Relaxed surfaces of BaSrTh2Cs4O8 (C2/m)

Miller indices refer to the conventional cell with roughly a = 13.3 Å, b = 7.6 Å, c = 7.3 Å, beta = 108.3°. A slab's termination, or an adsorbate's site, needn't be the most stable one. Unless it was free, the lattice is the bulk crystal's, which may come from another functional.

A (001) slab (2 Ba, 8 Cs, 16 O, 2 Sr and 4 Th atoms), relaxed in r2SCAN:
32
Lattice="7.5729 0 0 -3.7864 6.6352 0 0 0 30.1735" pbc="T T F"
Cs 3.498 4.367 8.479
Cs 5.441 1.136 8.586
O 5.459 3.595 10.345
O 3.615 6.434 10.391
O 0.106 6.592 10.538
O 2.015 3.694 10.617
Ba 0.003 2.306 11.437
Th -1.904 5.611 11.505
Sr 3.753 2.282 11.751
Th 1.87 5.613 11.786
O 1.881 0.885 12.695
O -0.127 4.676 12.783
O 5.646 0.987 12.903
O 3.886 4.7 12.864
Cs -1.885 3.396 14.894
Cs 0.082 0.17 15.049
Cs 3.704 0.101 15.125
Cs 1.885 3.51 15.279
O 3.687 2.207 17.31
O 1.927 5.919 17.271
O 0.127 2.23 17.39
O -1.881 6.021 17.479
Th 5.703 1.293 18.387
Sr 3.82 4.625 18.422
Th 1.904 1.295 18.668
Ba -0.003 4.6 18.736
O -0.106 0.314 19.636
O 5.558 3.212 19.556
O 3.958 0.472 19.782
O 2.114 3.311 19.828
Cs 2.131 5.771 21.588
Cs 4.075 2.539 21.695

A (001) slab (2 Ba, 8 Cs, 16 O, 2 Sr and 4 Th atoms), relaxed in r2SCAN:
32
Lattice="7.5729 0 0 -3.7864 6.6352 0 0 0 30.2166" pbc="T T F"
Cs 0.397 4.297 8.501
Cs 5.814 1.194 8.625
O -1.751 3.568 10.351
O 0.215 6.447 10.382
O 1.929 3.663 10.63
O 3.715 6.542 10.565
Sr 3.82 2.294 11.532
Th -1.846 5.59 11.487
Ba 0.072 2.261 11.849
Th 1.958 5.591 11.786
O 2.079 0.861 12.683
O 3.959 4.605 12.8
O 5.598 0.956 12.92
O -0.06 4.744 12.869
Cs -1.926 3.401 14.909
Cs 3.707 0.159 15.006
Cs 0.079 0.112 15.211
Cs 1.926 3.506 15.308
O 0.06 2.163 17.347
O 1.975 5.95 17.296
O 3.614 2.301 17.416
O -2.079 6.046 17.534
Th 5.615 1.315 18.431
Ba -0.072 4.645 18.367
Th 1.846 1.316 18.729
Sr 3.753 4.612 18.685
O 5.643 3.243 19.587
O 3.858 0.364 19.651
O -0.215 0.459 19.835
O 1.751 3.338 19.866
Cs 1.759 5.712 21.591
Cs -0.397 2.609 21.715

A (221) slab (4 Ba, 16 Cs, 32 O, 4 Sr and 8 Th atoms), relaxed in r2SCAN:
64
Lattice="7.6396 0 0 0.2455 16.3935 0 0 0 25.4112" pbc="T T F"
Cs 0.059 0.475 8.167
Cs 3.915 0.885 8.273
Cs 0.21 8.745 8.269
Cs 4.082 8.955 8.35
O 1.72 6.04 8.389
O 1.753 14.32 8.389
O 5.893 3.144 8.621
Ba 3.988 12.972 8.554
O 6.198 14.418 8.649
Th 7.657 4.641 8.672
Sr 3.849 4.751 8.75
O 6 6.167 8.699
O 6.087 11.275 8.718
Th 7.78 12.833 8.705
O 1.836 2.966 8.996
O 1.932 11.176 8.962
O 0.191 4.49 10.922
O 0.283 12.667 10.96
O 3.579 4.391 11.126
O 3.799 12.544 11.069
Th 1.917 2.823 11.335
Ba 5.731 2.825 11.33
Cs 2.008 6.991 11.28
Th 2.088 11.028 11.282
Sr 5.866 11.048 11.285
Cs 2.116 15.204 11.304
Cs 5.864 7.072 11.358
O 0.337 9.568 11.419
Cs 5.952 15.24 11.355
O 0.239 1.311 11.583
O 3.831 9.435 11.611
O 3.621 1.222 11.695
O 2.244 10.928 13.716
O 2.034 2.715 13.801
O 5.627 10.838 13.829
O 5.528 2.582 13.992
Th 3.778 1.122 14.129
Sr 7.639 1.102 14.127
Cs 7.641 5.078 14.053
Cs 3.857 5.159 14.132
Th 3.948 9.327 14.076
Ba 7.774 9.324 14.081
Cs 3.995 13.339 14.107
Cs 7.798 13.303 14.056
O 2.286 7.759 14.286
O 2.312 16 14.342
O 5.675 7.659 14.49
O 5.828 15.877 14.452
O 3.934 0.973 16.449
O 4.03 9.184 16.415
O 7.419 0.875 16.693
O 7.505 5.982 16.712
Sr 2.017 7.399 16.661
Th 5.848 7.508 16.739
Th 5.97 15.71 16.706
O 7.612 9.005 16.79
O 7.552 14.125 16.762
Ba 2.123 15.572 16.857
O 4.145 6.11 17.022
O 4.358 14.223 17.022
Cs 1.783 3.195 17.062
Cs 5.655 3.405 17.142
Cs 1.951 11.265 17.138
Cs 5.806 11.674 17.244

A (111) slab (3 Ba, 12 Cs, 24 O, 3 Sr and 6 Th atoms), relaxed in r2SCAN with the first 18 atoms held:
48
Lattice="7.6396 0 0 -1.7539 10.3507 0 0 0 29.521" pbc="T T F"
Cs 1.992 4.476 12.566
Cs 5.807 4.501 12.572
O 0.326 6.983 13.411
O 3.815 6.759 13.56
Th 2.056 8.44 13.677
Sr 5.876 8.44 13.677
O 0.297 10.121 13.793
O 3.785 9.897 13.943
Cs 0.059 2.029 14.781
Cs 3.873 2.054 14.788
O 2.27 4.443 15.68
O 5.647 4.296 15.777
Ba 0.113 5.988 15.868
Th 3.932 5.988 15.868
O 2.218 7.68 15.959
O 5.595 7.533 16.056
Cs 3.991 9.922 16.948
Cs 0.167 9.947 16.955
Cs 2.18 10.231 7.922
O 5.812 1.65 8.984
O 1.923 1.368 9.288
Th 0.033 2.957 9.389
O 1.7 4.432 9.527
Sr 3.84 3.131 9.576
O 6.05 4.475 9.825
Cs 0.194 6.978 10.161
Cs 4.114 7.128 10.355
O -1.515 9.296 11.32
O 1.914 9.177 11.357
Th 1.93 0.469 11.464
Ba 5.748 0.507 11.459
O 0.198 2.2 11.527
O 3.582 2.066 11.738
O -0.077 1.91 17.846
O 4.049 2.117 17.963
Sr 2.016 3.609 18.103
Th 5.773 3.609 18.095
O 4.043 5.267 18.13
O -0.107 5.046 18.474
Cs 2.071 7.512 19.272
Cs 5.822 7.414 19.411
O -0.035 9.88 19.739
Th 0.042 1.025 19.967
O 4.241 9.904 19.954
O 6.05 2.716 20.25
Ba 3.855 1.136 20.321
O 1.63 2.548 20.445
Cs 0.127 4.586 21.439

A (001) slab (3 Ba, 12 Cs, 24 O, 3 Sr and 6 Th atoms), relaxed in r2SCAN with the first 20 atoms held:
48
Lattice="7.5729 0 0 -3.7864 6.6352 0 0 0 37.0703" pbc="T T F"
Cs 0 0.138 15.108
Cs 3.786 0.133 15.065
Cs -1.908 3.453 15.087
Cs 1.908 3.453 15.087
O 0 2.181 17.34
O 3.786 2.231 17.328
O -1.961 5.969 17.366
O 1.961 5.969 17.366
Th 1.893 1.287 18.535
Th 5.68 1.287 18.535
Ba 0 4.604 18.535
Sr 3.786 4.604 18.535
O 0 0.342 19.742
O 3.786 0.393 19.73
O 1.961 3.239 19.704
O 5.612 3.239 19.704
Cs 0 2.44 22.005
Cs 3.786 2.435 21.962
Cs -1.908 5.755 21.984
Cs 1.908 5.755 21.984
Cs 3.561 4.395 8.482
Cs 5.458 1.15 8.597
O 5.488 3.616 10.37
O 3.657 6.448 10.402
O 0.098 6.593 10.54
O 2.036 3.7 10.595
Ba 0.018 2.314 11.468
Th -1.887 5.618 11.55
Sr 3.779 2.295 11.745
Th 1.888 5.621 11.759
O 1.911 0.906 12.743
O -0.083 4.688 12.811
O 5.653 0.987 12.868
O 3.872 4.693 12.87
O 5.706 1.586 24.202
O 3.701 4.515 24.2
O 1.875 1.668 24.328
O 0.083 4.52 24.259
Sr 0.008 0.278 25.326
Th -1.888 3.587 25.311
Th 1.887 3.59 25.52
Ba 3.768 0.259 25.602
O -0.098 2.615 26.53
O -2.036 5.509 26.475
O 3.916 2.761 26.669
O 2.085 5.592 26.7
Cs 5.901 1.423 28.473
Cs 4.011 4.814 28.588
